Relaxed point defects in Ba2La2Se5 (Cmcm)

Each is one defect in a periodic cell, named by the atoms that it adds and removes. Nearby atoms may have rearranged, and its site needn't be the most stable one. Unless it was free, the lattice is the bulk crystal's, which may come from another functional.

One Se vacancy (Ba12La12Se29, charge +2), relaxed in r2SCAN+rVV10:
53
Lattice="-6.5821 -7.4816 0 6.5821 -7.4816 0 0 0 18.3903" pbc="T T T"
Se -0.001 -5.279 0.936
Se -4.449 -5.238 0.922
Se 4.445 -5.241 0.926
La -0.004 -10.789 1.683
La -2.201 -3.503 2.009
La 2.197 -3.502 2.008
Se -2.153 -9.081 2.74
Se 2.146 -9.086 2.743
Se -0.003 -1.57 2.74
Ba -4.313 -7.439 4.593
Ba 4.304 -7.442 4.595
Ba -0.004 -7.139 4.594
Se -2.364 -4.897 4.596
Se 2.358 -4.897 4.593
Se 2.143 -9.084 6.447
Se -2.155 -9.08 6.451
Se -0.002 -1.569 6.451
La -2.203 -3.499 7.182
La 2.199 -3.507 7.182
La -0.006 -10.786 7.508
Se -0.005 -5.276 8.256
Se -4.451 -5.231 8.272
Se 4.446 -5.24 8.267
Ba -2.247 -7.446 9.213
Ba 2.242 -7.446 9.213
Ba -0.001 -0.029 9.236
Se -4.377 -9.748 10.061
Se 4.379 -9.746 10.064
Se 0.001 -9.632 10.185
La 0.001 -4.016 11.244
La -2.214 -11.502 11.293
La 2.214 -11.502 11.294
Se 0.001 -13.373 11.942
Se -2.194 -5.903 11.947
Se 2.199 -5.904 11.947
Se -2.194 -10.049 13.791
Se 2.199 -10.047 13.792
Ba -4.401 -7.729 13.789
Ba 0.002 -7.708 13.789
Ba 4.404 -7.73 13.788
Se 0.003 -2.608 13.791
Se 0.004 -13.376 15.64
Se -2.193 -5.905 15.634
Se 2.201 -5.905 15.633
La -2.21 -11.504 16.288
La 2.216 -11.503 16.288
La 0.002 -4.018 16.337
Se 0.004 -9.636 17.397
Se -4.375 -9.75 17.518
Se 4.381 -9.75 17.518
Ba 0.001 -0.032 18.346
Ba -2.243 -7.449 18.366
Ba 2.243 -7.45 18.367

One Se vacancy (Ba12La12Se29, charge +1, atomic moments summing to 0.2 μB), loosely relaxed in r2SCAN+rVV10:
53
Lattice="-6.5821 -7.4816 0 6.5821 -7.4816 0 0 0 18.3903" pbc="T T T"
Ba -2.221 -7.47 0.005
Ba 2.222 -7.471 0.006
Se -4.432 -5.254 0.94
Se -0.002 -5.267 0.923
Se 4.428 -5.256 0.944
La -0.002 -10.862 1.883
La -2.198 -3.473 2.023
La 2.195 -3.473 2.023
Se -0.004 -1.566 2.745
Se -2.174 -9.069 2.757
Se 2.166 -9.071 2.76
Ba -4.399 -7.264 4.593
Ba 4.392 -7.262 4.594
Ba -0.004 -7.174 4.595
Se -2.305 -4.879 4.596
Se 2.295 -4.879 4.596
Se -2.174 -9.068 6.434
Se 2.164 -9.072 6.431
Se -0.006 -1.562 6.444
La -2.2 -3.472 7.168
La 2.191 -3.469 7.166
La -0.005 -10.863 7.308
Se 4.424 -5.253 8.248
Se -4.434 -5.251 8.252
Se -0.003 -5.265 8.27
Ba -2.224 -7.467 9.185
Ba 2.22 -7.468 9.183
Ba -0.002 -0.022 9.214
Se -4.379 -9.741 10.081
Se 0 -9.709 10.064
Se 4.382 -9.741 10.082
La 0.002 -4.024 11.236
La -2.197 -11.504 11.255
La 2.198 -11.504 11.255
Se 0.003 -13.388 11.943
Se -2.201 -5.912 11.935
Se 2.208 -5.913 11.935
Se -2.178 -10.065 13.791
Se 2.187 -10.065 13.792
Ba -4.393 -7.739 13.789
Ba 0.003 -7.698 13.789
Ba 4.4 -7.74 13.79
Se 0.005 -2.615 13.792
Se 0.004 -13.39 15.638
Se -2.2 -5.915 15.645
Se 2.208 -5.915 15.646
La -2.195 -11.507 16.324
La 2.2 -11.506 16.327
La 0.002 -4.027 16.346
Se -4.377 -9.744 17.5
Se 0.002 -9.712 17.517
Se 4.384 -9.743 17.501
Ba 0.001 -0.025 18.366

One Ba vacancy (Ba11La12Se30, charge -2), relaxed in r2SCAN+rVV10:
53
Lattice="-6.5821 -7.4816 0 6.5821 -7.4816 0 0 0 18.3903" pbc="T T T"
Se 0.005 -5.296 0.892
Se -4.355 -5.209 0.955
Se 4.361 -5.208 0.957
La -2.15 -3.399 1.947
La 0.005 -11.016 1.967
La 2.162 -3.401 1.951
Se 0.007 -1.482 2.594
Se -2.168 -9.049 2.743
Se 2.175 -9.049 2.741
Ba -4.407 -7.221 4.434
Ba 4.413 -7.22 4.434
Ba 0.002 -7.224 4.514
Se 0.003 -12.338 4.618
Se -2.189 -4.865 4.575
Se 2.192 -4.866 4.577
Se -2.197 -9.038 6.442
Se 2.196 -9.04 6.439
Se -0.001 -1.557 6.435
La -0.001 -10.935 7.148
La -2.194 -3.466 7.11
La 2.194 -3.464 7.109
Se -4.389 -5.232 8.32
Se 0.001 -5.249 8.294
Se 4.389 -5.232 8.32
Ba -2.198 -7.483 9.193
Ba 2.202 -7.484 9.19
Ba 0.002 -0.002 9.192
Se -4.385 -9.735 10.064
Se 0.004 -9.717 10.091
Se 4.394 -9.733 10.066
La 0.005 -4.033 11.237
La -2.189 -11.502 11.274
La 2.198 -11.501 11.276
Se 0.006 -13.41 11.949
Se -2.191 -5.928 11.945
Se 2.203 -5.93 11.943
Se -2.182 -10.104 13.808
Se 2.199 -10.103 13.811
Se 0.006 -2.629 13.766
Ba 0.007 -7.745 13.871
Ba 4.416 -7.745 13.949
Ba -4.402 -7.749 13.951
Se -2.163 -5.92 15.644
Se 2.179 -5.918 15.642
Se 0.006 -13.487 15.79
La -2.149 -11.568 16.435
La 2.163 -11.57 16.439
La 0.004 -3.951 16.417
Se -4.35 -9.762 17.426
Se 4.366 -9.762 17.433
Se 0.008 -9.674 17.491
Ba -2.326 -7.485 18.388
Ba 2.338 -7.486 18.387

One Ba vacancy (Ba11La12Se30, charge -1, atomic moments summing to 0.6 μB), relaxed in r2SCAN+rVV10:
53
Lattice="-6.5821 -7.4816 0 6.5821 -7.4816 0 0 0 18.3903" pbc="T T T"
Se 0.004 -5.274 0.9
Se -4.378 -5.224 0.926
Se 4.383 -5.225 0.93
La -2.19 -3.432 1.949
La 2.2 -3.432 1.947
La 0.004 -11.001 1.978
Se -2.179 -9.05 2.742
Se 2.184 -9.05 2.741
Se 0.004 -1.49 2.73
Ba -4.369 -7.175 4.476
Ba 0.002 -7.233 4.521
Ba 4.372 -7.171 4.472
Se 0.002 -12.33 4.615
Se -2.167 -4.844 4.571
Se 2.167 -4.843 4.571
Se -2.2 -9.041 6.442
Se 2.198 -9.04 6.442
Se -0.001 -1.52 6.379
La 0 -10.931 7.15
La -2.201 -3.466 7.112
La 2.202 -3.467 7.113
Se -4.387 -5.235 8.32
Se 0 -5.235 8.288
Se 4.388 -5.235 8.322
Ba -2.185 -7.484 9.193
Ba 2.19 -7.483 9.192
Ba 0.003 -0.003 9.19
Se -4.383 -9.732 10.062
Se 0.005 -9.732 10.097
Se 4.393 -9.732 10.064
La 0.006 -4.036 11.235
La -2.196 -11.5 11.273
La 2.207 -11.5 11.274
Se -2.191 -5.926 11.943
Se 2.205 -5.927 11.942
Se 0.008 -13.448 12.001
Se -2.158 -10.125 13.814
Se 2.177 -10.123 13.815
Se 0.006 -2.638 13.769
Ba -4.363 -7.796 13.911
Ba 4.378 -7.792 13.906
Ba 0.008 -7.736 13.862
Se -2.171 -5.919 15.643
Se 2.188 -5.919 15.642
Se 0.005 -13.479 15.659
La -2.191 -11.536 16.438
La 2.203 -11.539 16.437
La 0.006 -3.967 16.406
Se -4.374 -9.744 17.458
Se 0.008 -9.696 17.485
Se 4.389 -9.747 17.464
Ba -2.303 -7.484 18.387
Ba 2.315 -7.485 18.387

One La vacancy (Ba12La11Se30, charge -3), relaxed in r2SCAN+rVV10:
53
Lattice="-6.5821 -7.4816 0 6.5821 -7.4816 0 0 0 18.3903" pbc="T T T"
Ba -0.003 -14.697 0.251
Se -4.268 -5.117 0.727
Se 4.26 -5.121 0.723
Se -0.005 -5.113 0.837
La -2.277 -3.385 2.04
La 2.27 -3.391 2.04
Se -2.419 -8.837 2.735
Se 2.419 -8.824 2.73
Se -0.003 -1.584 2.819
Ba -0.001 -7.497 4.386
Se -2.105 -4.949 4.581
Se 2.102 -4.949 4.584
Se -0.002 -12.446 4.699
Ba -4.402 -7.232 4.687
Ba 4.398 -7.231 4.697
Se -2.201 -9.146 6.492
Se 2.195 -9.149 6.49
Se -0.002 -1.687 6.513
La -0.004 -11.081 7.11
La -2.194 -3.585 7.113
La 2.191 -3.583 7.116
Se -4.361 -5.37 8.344
Se 4.358 -5.371 8.345
Se -0.002 -5.334 8.371
Ba -2.177 -7.594 9.232
Ba 2.177 -7.595 9.229
Ba 0 -0.097 9.225
Se -4.394 -9.826 10.056
Se 0.003 -9.826 10.122
Se 4.398 -9.827 10.055
La -2.207 -11.584 11.241
La 2.213 -11.584 11.24
La 0.003 -4.098 11.271
Se 0.003 -13.467 11.974
Se -2.191 -5.994 11.958
Se 2.198 -5.995 11.953
Se -2.291 -10.095 13.701
Se 2.293 -10.095 13.702
Se 0.001 -2.555 13.738
Ba 0.001 -7.833 13.943
Ba -4.392 -7.695 13.974
Ba 4.394 -7.696 13.973
Se -2.177 -5.798 15.607
Se 2.175 -5.791 15.597
Se -0.003 -13.333 15.721
La -2.201 -11.389 16.406
La 2.196 -11.391 16.404
La -0.002 -3.909 16.371
Se -0.002 -9.398 16.907
Se -4.431 -9.531 17.407
Se 4.427 -9.53 17.4
Ba -2.145 -7.411 18.385
Ba 2.136 -7.41 18.376

One La vacancy (Ba12La11Se30, charge -2, atomic moments summing to 0.6 μB), relaxed in r2SCAN+rVV10:
53
Lattice="-6.5821 -7.4816 0 6.5821 -7.4816 0 0 0 18.3903" pbc="T T T"
Ba -0.002 -14.702 0.216
Se -4.265 -5.122 0.74
Se 4.251 -5.126 0.733
Se -0.006 -5.131 0.841
La -2.254 -3.397 2.009
La 2.245 -3.4 2.013
Se -2.408 -8.856 2.752
Se 2.405 -8.842 2.751
Se -0.006 -1.562 2.804
Ba -0.003 -7.465 4.426
Se -2.14 -4.931 4.564
Se 2.129 -4.933 4.568
Se 0.005 -12.411 4.689
Ba -4.408 -7.243 4.665
Ba 4.402 -7.239 4.689
Se -2.193 -9.141 6.477
Se 2.188 -9.143 6.476
Se -0.003 -1.68 6.499
La -2.193 -3.575 7.134
La 2.189 -3.573 7.134
La -0.003 -11.041 7.175
Se -4.366 -5.364 8.328
Se 4.363 -5.365 8.33
Se -0.001 -5.333 8.357
Ba -2.182 -7.59 9.24
Ba 2.182 -7.59 9.24
Ba 0.001 -0.098 9.23
Se -4.395 -9.833 10.047
Se 4.4 -9.833 10.047
Se 0.003 -9.82 10.127
La -2.207 -11.584 11.246
La 2.214 -11.586 11.244
La 0.004 -4.101 11.272
Se 0.003 -13.464 11.973
Se -2.19 -5.991 11.97
Se 2.199 -5.99 11.973
Se -2.292 -10.097 13.707
Se 2.293 -10.097 13.705
Se 0.005 -2.567 13.745
Ba 0.001 -7.839 13.941
Ba -4.397 -7.699 13.962
Ba 4.402 -7.705 13.962
Se -2.184 -5.809 15.619
Se 2.186 -5.805 15.615
Se -0.002 -13.325 15.712
La -2.19 -11.385 16.392
La 2.191 -11.389 16.39
La -0.004 -3.908 16.363
Se 0 -9.399 16.921
Se -4.432 -9.546 17.42
Se 4.428 -9.541 17.417
Ba -2.146 -7.429 18.377
Ba 2.134 -7.431 18.373

One interstitial Se atom (Ba12La12Se31, charge -2), relaxed in r2SCAN+rVV10:
55
Lattice="-6.5821 -7.4816 0 6.5821 -7.4816 0 0 0 18.3903" pbc="T T T"
Ba -6.534 -7.45 0.057
Ba 2.143 -7.449 0.061
Se -4.427 -5.128 0.788
Se 0.029 -5.13 0.787
Se 4.392 -5.236 0.855
La -2.198 -3.499 2.078
La -0.112 -11.003 2.306
La 2.305 -3.518 2.283
Se -2.187 -8.798 2.368
Se 2.181 -9.097 2.75
Se 0.005 -1.618 2.745
Se 0.572 -12.708 4.572
Se -2.193 -11.123 4.583
Ba -4.218 -7.61 4.607
Ba -0.19 -7.596 4.621
Ba 4.382 -7.018 4.616
Se 1.612 -5.212 4.552
Se -2.201 -5.02 4.55
Se 2.182 -9.161 6.41
Se 0.002 -1.688 6.404
Se -2.205 -8.839 6.819
La -0.119 -11.047 6.893
La 2.299 -3.584 6.894
La -2.198 -3.578 7.071
Se 4.386 -5.371 8.248
Se -4.407 -5.253 8.343
Se 0.008 -5.258 8.34
Ba 2.141 -7.548 9.116
Ba 0.047 -0.069 9.108
Ba -2.198 -7.443 9.464
Se -4.364 -9.785 10.037
Se -0.026 -9.791 10.038
Se 4.387 -9.736 10.032
La -2.198 -11.548 11.162
La 2.174 -11.487 11.179
La 0.02 -3.999 11.183
Se 0.006 -13.446 11.894
Se 2.185 -5.963 11.9
Se -2.189 -5.782 12.07
Se -2.194 -10.083 13.717
Se 2.199 -10.038 13.735
Se 0.007 -2.55 13.74
Ba -4.39 -7.703 13.84
Ba 4.389 -7.7 13.809
Ba 0.009 -7.716 13.853
Se -2.189 -5.712 15.516
Se 0.007 -13.358 15.659
Se 2.196 -5.88 15.66
La -2.194 -11.442 16.33
La 2.175 -11.385 16.342
La 0.027 -3.907 16.342
Se -0.029 -9.602 17.344
Se -4.354 -9.616 17.375
Se 4.391 -9.619 17.472
Ba -2.198 -7.322 18.154

One interstitial Se atom (Ba12La12Se31, charge -1, atomic moments summing to 0.6 μB), loosely relaxed in r2SCAN+rVV10:
55
Lattice="-6.5821 -7.4816 0 6.5821 -7.4816 0 0 0 18.3903" pbc="T T T"
Ba -6.555 -7.483 0.022
Ba 2.161 -7.479 0.009
Se -4.416 -5.183 0.792
Se -0.002 -5.198 0.813
Se 4.387 -5.275 0.858
La -0.059 -10.957 2.137
La -2.223 -3.509 2.066
La 2.242 -3.522 2.11
Se -2.256 -8.863 2.477
Se 2.182 -9.059 2.74
Se -0.019 -1.629 2.73
Se 0.68 -12.553 4.563
Se -1.792 -11.386 4.568
Ba -4.3 -7.596 4.588
Ba -0.149 -7.453 4.586
Ba 4.396 -7.1 4.585
Se -2.245 -4.995 4.569
Se 1.701 -5.01 4.57
Se 2.181 -9.075 6.412
Se -0.023 -1.645 6.425
Se -2.254 -8.884 6.68
La -0.058 -10.979 7.006
La 2.236 -3.538 7.043
La -2.227 -3.527 7.082
Se 4.385 -5.307 8.275
Se -4.415 -5.217 8.347
Se -0.006 -5.227 8.329
Ba 2.158 -7.506 9.148
Ba 0.025 -0.027 9.137
Ba -2.207 -7.429 9.348
Se -4.378 -9.751 10.05
Se -0.029 -9.74 10.04
Se 4.38 -9.712 10.048
La -2.195 -11.515 11.199
La 2.171 -11.468 11.198
La 0 -3.987 11.202
Se -0.002 -13.412 11.905
Se 2.183 -5.921 11.906
Se -2.204 -5.816 12.01
Se -2.197 -10.073 13.76
Se 2.173 -10.042 13.76
Ba -4.397 -7.703 13.785
Ba -0.005 -7.699 13.783
Ba 4.381 -7.717 13.782
Se 0.007 -2.565 13.763
Se -2.202 -5.797 15.537
Se -0.001 -13.391 15.642
Se 2.182 -5.903 15.637
La -2.198 -11.491 16.335
La 2.174 -11.442 16.335
La 0.002 -3.964 16.337
Se -4.376 -9.716 17.476
Se -0.029 -9.704 17.481
Se 4.382 -9.679 17.481
Ba -2.208 -7.399 18.203

One interstitial Ba atom (Ba13La12Se30, charge +2), loosely relaxed in r2SCAN+rVV10:
55
Lattice="-6.5821 -7.4816 0 6.5821 -7.4816 0 0 0 18.3903" pbc="T T T"
Se -4.382 -5.107 0.492
Se -0.035 -5.233 0.823
Se 4.421 -5.238 0.821
La -0.005 -10.907 1.905
La -2.193 -3.422 1.901
La 2.194 -3.544 1.962
Se -2.153 -9.071 2.621
Se -0.043 -1.594 2.628
Se 2.191 -9.087 2.7
Ba -4.39 -6.884 2.885
Se 0.126 -12.481 4.516
Se -2.339 -5.003 4.519
Se 2.188 -4.932 4.521
Ba -0.007 -7.278 4.592
Ba 4.383 -7.283 4.594
Ba -4.4 -7.005 6.102
Se 2.187 -9.154 6.399
Se -2.154 -9.146 6.483
Se -0.054 -1.67 6.489
La 2.191 -3.622 7.128
La -0.007 -10.991 7.164
La -2.203 -3.51 7.17
Se -0.038 -5.352 8.221
Se 4.421 -5.355 8.222
Se -4.389 -5.244 8.544
Ba 2.193 -7.563 9.149
Ba -2.107 -7.603 9.367
Ba -0.09 -0.122 9.374
Se -4.388 -9.795 9.993
Se 0.033 -9.831 10.026
Se 4.355 -9.829 10.034
La -2.203 -11.55 11.2
La 0.008 -4.074 11.201
La 2.191 -11.508 11.33
Se 2.197 -5.956 11.873
Se -0.003 -13.385 11.964
Se -2.19 -5.906 11.96
Se -2.171 -10.064 13.71
Se 2.197 -9.91 13.689
Se -0.019 -2.581 13.707
Ba -4.387 -7.76 13.771
Ba -0.009 -7.673 13.773
Ba 4.399 -7.671 13.776
Se 0.002 -13.313 15.522
Se -2.19 -5.831 15.519
Se 2.195 -5.888 15.613
La 2.195 -11.411 16.106
La -2.206 -11.471 16.261
La 0.01 -3.99 16.257
Se 0.033 -9.717 17.405
Se 4.36 -9.711 17.401
Se -4.388 -9.678 17.454
Ba -2.096 -7.504 18.12
Ba 6.489 -7.503 18.126
Ba 2.192 -7.466 18.353

One interstitial Ba atom (Ba13La12Se30, charge +1, atomic moments summing to 0.4 μB), loosely relaxed in r2SCAN+rVV10:
55
Lattice="-6.5821 -7.4816 0 6.5821 -7.4816 0 0 0 18.3903" pbc="T T T"
Se -4.384 -5.107 0.502
Se -0.031 -5.242 0.817
Se 4.416 -5.247 0.817
La -0.005 -10.914 1.904
La 2.194 -3.537 1.949
La -2.196 -3.432 1.898
Se -2.147 -9.071 2.631
Se -0.054 -1.595 2.635
Se 2.19 -9.076 2.707
Ba -4.394 -6.901 2.888
Se 0.12 -12.48 4.521
Se -2.334 -5.002 4.523
Se 2.188 -4.923 4.521
Ba -0.007 -7.289 4.576
Ba 4.38 -7.294 4.577
Ba -4.397 -7.006 6.099
Se 2.187 -9.136 6.393
Se -2.145 -9.139 6.476
Se -0.062 -1.662 6.477
La 2.189 -3.609 7.124
La -0.004 -10.989 7.159
La -2.204 -3.507 7.165
Se -0.034 -5.343 8.234
Se 4.414 -5.346 8.234
Se -4.388 -5.233 8.537
Ba 2.192 -7.552 9.141
Ba -2.115 -7.592 9.34
Ba -0.082 -0.11 9.341
Se -4.388 -9.793 10.007
Se 0.029 -9.819 10.033
Se 4.36 -9.817 10.04
La -2.203 -11.547 11.191
La 0.011 -4.069 11.193
La 2.193 -11.499 11.32
Se 2.197 -5.961 11.875
Se 0.003 -13.394 11.955
Se -2.194 -5.913 11.953
Se -2.169 -10.074 13.713
Se 2.197 -9.919 13.695
Se -0.02 -2.589 13.71
Ba -4.386 -7.764 13.777
Ba -0.012 -7.674 13.776
Ba 4.402 -7.672 13.779
Se 0.008 -13.329 15.527
Se -2.194 -5.849 15.526
Se 2.195 -5.903 15.608
La 2.198 -11.413 16.126
La -2.206 -11.477 16.279
La 0.012 -3.993 16.275
Se -4.387 -9.691 17.433
Se 0.03 -9.714 17.4
Se 4.364 -9.707 17.396
Ba -2.111 -7.501 18.153
Ba 6.502 -7.499 18.155
Ba 2.192 -7.462 18.36

One interstitial La atom (Ba12La13Se30, charge +3), loosely relaxed in r2SCAN+rVV10:
55
Lattice="-6.5821 -7.4816 0 6.5821 -7.4816 0 0 0 18.3903" pbc="T T T"
Se -4.359 -5.184 0.772
Se -0.037 -5.185 0.773
Se 4.384 -5.086 1.259
La 0.217 -10.785 1.643
La 1.968 -3.309 1.643
La -2.197 -3.455 2.007
Se -2.196 -8.893 2.58
Se 2.206 -8.99 2.744
Se -0.02 -1.507 2.741
La -2.201 -11.146 4.33
Se -2.201 -4.933 4.528
Se 0.309 -12.303 4.556
Se 1.873 -4.827 4.555
Ba 4.381 -7.476 4.725
Ba -4.368 -7.312 4.699
Ba -0.036 -7.31 4.704
Se -2.197 -9.21 6.484
Se 2.19 -9.146 6.479
Se -0.002 -1.665 6.479
La -2.198 -3.612 7.145
La 0.162 -11.06 7.402
La 2.029 -3.579 7.404
Se 4.385 -5.348 8.097
Se -4.355 -5.442 8.273
Se -0.038 -5.443 8.266
Ba -2.194 -7.618 9.289
Ba 2.239 -7.594 9.262
Ba -0.05 -0.111 9.26
Se 4.392 -9.884 10.01
Se -4.41 -9.812 10.102
Se 0.025 -9.817 10.104
La -2.196 -11.586 11.247
La 2.231 -11.598 11.265
La -0.027 -4.115 11.267
Se -0.011 -13.434 11.948
Se -2.188 -6.005 11.946
Se 2.21 -5.956 11.948
Se -2.192 -10.043 13.706
Se 2.215 -10.038 13.696
Se -0.021 -2.555 13.696
Ba -4.414 -7.725 13.824
Ba 0.028 -7.723 13.825
Ba 4.387 -7.697 13.857
Se -2.189 -5.818 15.521
Se -0.025 -13.293 15.659
Se 2.223 -5.809 15.659
La -2.193 -11.392 16.206
La 2.235 -11.423 16.213
La -0.038 -3.936 16.213
Se -4.425 -9.564 17.345
Se 0.041 -9.565 17.343
Se 4.389 -9.646 17.465
Ba -2.197 -7.37 18.195
Ba -0.084 -14.842 18.383
Ba 2.269 -7.362 18.379

One interstitial La atom (Ba12La13Se30, charge +2, atomic moments summing to 0.4 μB), loosely relaxed in r2SCAN+rVV10:
55
Lattice="-6.5821 -7.4816 0 6.5821 -7.4816 0 0 0 18.3903" pbc="T T T"
Ba -0.072 -14.831 0.01
Ba 2.259 -7.352 0.007
Se -4.363 -5.182 0.77
Se -0.034 -5.185 0.771
Se 4.383 -5.093 1.169
La 0.21 -10.779 1.657
La 1.972 -3.305 1.658
La -2.197 -3.445 1.992
Se -2.198 -8.863 2.594
Se 2.205 -8.981 2.753
Se -0.02 -1.498 2.751
La -2.2 -11.15 4.296
Se -2.201 -4.92 4.53
Se 0.29 -12.331 4.558
Se 1.898 -4.86 4.554
Ba 4.38 -7.491 4.7
Ba -4.366 -7.327 4.673
Ba -0.039 -7.325 4.676
Se -2.197 -9.208 6.46
Se 2.181 -9.143 6.48
Se 0.006 -1.663 6.479
La -2.197 -3.602 7.141
La 0.153 -11.061 7.387
La 2.039 -3.582 7.384
Se 4.386 -5.35 8.157
Se -4.355 -5.434 8.285
Se -0.036 -5.434 8.28
Ba -2.194 -7.61 9.263
Ba 2.233 -7.586 9.252
Ba -0.041 -0.104 9.25
Se 4.393 -9.871 10.022
Se -4.402 -9.813 10.099
Se 0.018 -9.816 10.105
La -2.196 -11.586 11.253
La 2.229 -11.595 11.258
La -0.025 -4.113 11.257
Se -2.188 -6.011 11.937
Se -0.005 -13.44 11.95
Se 2.204 -5.962 11.951
Se -2.191 -10.061 13.726
Se 2.215 -10.044 13.699
Se -0.02 -2.561 13.698
Ba -4.407 -7.73 13.837
Ba 0.022 -7.728 13.84
Ba 4.387 -7.697 13.87
Se -2.191 -5.818 15.522
Se -0.02 -13.306 15.653
Se 2.216 -5.822 15.653
La 2.228 -11.418 16.239
La -0.034 -3.933 16.238
La -2.195 -11.405 16.255
Se -4.421 -9.563 17.344
Se 0.034 -9.564 17.342
Se 4.388 -9.631 17.445
Ba -2.197 -7.357 18.214

Se in place of one Ba atom (Ba11La12Se31, charge +2), relaxed in r2SCAN+rVV10:
54
Lattice="-6.5821 -7.4816 0 6.5821 -7.4816 0 0 0 18.3903" pbc="T T T"
Ba 2.21 -7.49 0.027
Ba -2.148 -7.5 0.117
Se 0.007 -5.205 0.77
Se 4.383 -5.188 0.938
Se -4.361 -5.327 0.995
La 2.093 -3.51 1.915
La -2.161 -3.416 1.865
La 0.11 -11.008 2.095
Se 2.273 -9.168 2.737
Se 0.013 -1.576 2.737
Se -2.274 -9.286 3.395
Se -0.185 -12.445 4.595
Ba 4.248 -7.363 4.593
Ba -4.518 -7.128 4.595
Se -0.104 -6.368 4.593
Se 1.846 -5.016 4.595
Se -1.973 -4.901 4.595
Se -2.276 -9.29 5.792
Se 2.274 -9.166 6.452
Se 0.012 -1.575 6.453
La 0.112 -11.006 7.094
La 2.092 -3.509 7.274
La -2.162 -3.416 7.324
Se -4.362 -5.325 8.194
Se 4.384 -5.184 8.252
Se 0.007 -5.206 8.416
Ba -2.149 -7.497 9.069
Ba 2.211 -7.487 9.161
Ba 6.558 -7.454 9.217
Se -4.356 -9.688 10.016
Se 0 -9.75 9.951
Se 4.403 -9.704 10.147
La -2.18 -11.488 11.24
La 2.194 -11.503 11.24
La 0.026 -4.017 11.295
Se -2.185 -5.97 11.828
Se 0.014 -13.364 11.942
Se 2.223 -5.916 11.92
Se -2.177 -10.065 13.79
Se 2.19 -10.099 13.79
Ba -4.354 -7.691 13.789
Ba 0.013 -7.715 13.79
Ba 4.389 -7.72 13.789
Se 0.04 -2.541 13.788
Se 0.013 -13.366 15.637
Se 2.224 -5.917 15.66
Se -2.185 -5.97 15.75
La -2.178 -11.488 16.341
La 2.193 -11.505 16.339
La 0.027 -4.018 16.281
Se 4.403 -9.706 17.431
Se 0.001 -9.752 17.63
Se -4.356 -9.69 17.562
Ba 6.558 -7.456 18.362

Se in place of one Ba atom (Ba11La12Se31, charge +4), relaxed in r2SCAN+rVV10:
54
Lattice="-6.5821 -7.4816 0 6.5821 -7.4816 0 0 0 18.3903" pbc="T T T"
Ba -2.197 -7.463 0.087
Ba 2.165 -7.467 0.091
Se -0.014 -5.192 0.817
Se -4.373 -5.251 1.013
Se 4.337 -5.259 1.03
La -2.11 -3.47 1.934
La 2.073 -3.468 1.938
La -0.019 -11.095 2.059
Se -0.02 -1.542 2.746
Se -2.249 -9.306 3.401
Se 2.21 -9.299 3.398
Se -0.014 -12.394 4.597
Ba -4.464 -7.165 4.598
Ba 4.42 -7.152 4.597
Se -0.043 -6.432 4.598
Se -1.928 -5.003 4.598
Se 1.853 -5.017 4.598
Se -2.248 -9.306 5.795
Se 2.211 -9.299 5.797
Se -0.02 -1.542 6.449
La -0.016 -11.096 7.134
La -2.11 -3.47 7.261
La 2.073 -3.468 7.257
Se -4.372 -5.251 8.182
Se 4.339 -5.258 8.165
Se -0.014 -5.192 8.378
Ba -2.196 -7.463 9.108
Ba 2.165 -7.466 9.104
Ba -0.015 -14.935 9.245
Se -0.012 -9.735 9.845
Se -4.364 -9.694 9.999
Se 4.346 -9.693 10.003
La -2.199 -11.462 11.251
La 2.177 -11.459 11.251
La -0.009 -3.974 11.295
Se -2.207 -5.915 11.838
Se 2.19 -5.917 11.836
Se -0.009 -13.318 11.937
Se -2.193 -10.048 13.793
Se 2.174 -10.043 13.792
Ba -4.381 -7.66 13.793
Ba -0.012 -7.668 13.793
Ba 4.361 -7.657 13.793
Se -0.01 -2.511 13.793
Se -0.009 -13.317 15.648
Se -2.207 -5.915 15.747
Se 2.19 -5.917 15.75
La -2.198 -11.462 16.335
La 2.177 -11.459 16.334
La -0.009 -3.974 16.291
Se -4.364 -9.694 17.587
Se 4.346 -9.692 17.582
Se -0.012 -9.735 17.739
Ba -0.015 -14.935 18.34

Se in place of one Ba atom (Ba11La12Se31, charge -2), loosely relaxed in r2SCAN+rVV10:
54
Lattice="-6.5821 -7.4816 0 6.5821 -7.4816 0 0 0 18.3903" pbc="T T T"
Ba -2.164 -7.512 0.035
Ba 2.225 -7.518 0
Se 0.025 -5.238 0.71
Se -4.377 -5.265 0.823
Se 4.427 -5.269 0.849
La 2.186 -3.54 1.996
La 0.052 -10.934 2.133
La -2.13 -3.582 2.16
Se -2.233 -9.18 2.677
Se 2.282 -9.105 2.664
Se 0.008 -1.574 2.693
Se -0.061 -12.516 4.597
Ba -4.345 -7.628 4.597
Ba 4.211 -7.31 4.597
Se -0.873 -4.973 4.598
Se 2.225 -4.794 4.597
Se -3.352 -4.719 4.598
Se -2.233 -9.18 6.517
Se 2.28 -9.104 6.53
Se 0.009 -1.572 6.502
La -2.128 -3.579 7.036
La 0.052 -10.935 7.061
La 2.186 -3.539 7.199
Se 4.427 -5.269 8.346
Se -4.377 -5.264 8.373
Se 0.025 -5.238 8.486
Ba -2.165 -7.511 9.159
Ba 2.225 -7.518 9.194
Ba 0.017 -0.019 9.21
Se 0.028 -9.744 10.1
Se 4.425 -9.735 10.147
Se -4.366 -9.712 10.177
La -2.166 -11.522 11.224
La 2.234 -11.523 11.219
La 0.02 -4.036 11.264
Se -2.171 -5.961 11.948
Se 0.028 -13.407 11.96
Se 2.236 -5.939 11.959
Se -2.147 -10.107 13.792
Se 2.221 -10.111 13.795
Ba -4.348 -7.761 13.792
Ba 0.037 -7.761 13.793
Ba 4.411 -7.758 13.792
Se 0.029 -2.583 13.793
Se 0.027 -13.408 15.624
Se -2.171 -5.96 15.637
Se 2.237 -5.939 15.625
La 0.02 -4.036 16.321
La -2.166 -11.522 16.361
La 2.232 -11.527 16.37
Se -4.365 -9.712 17.409
Se 4.424 -9.737 17.439
Se 0.028 -9.744 17.485
Ba 0.017 -0.02 18.375
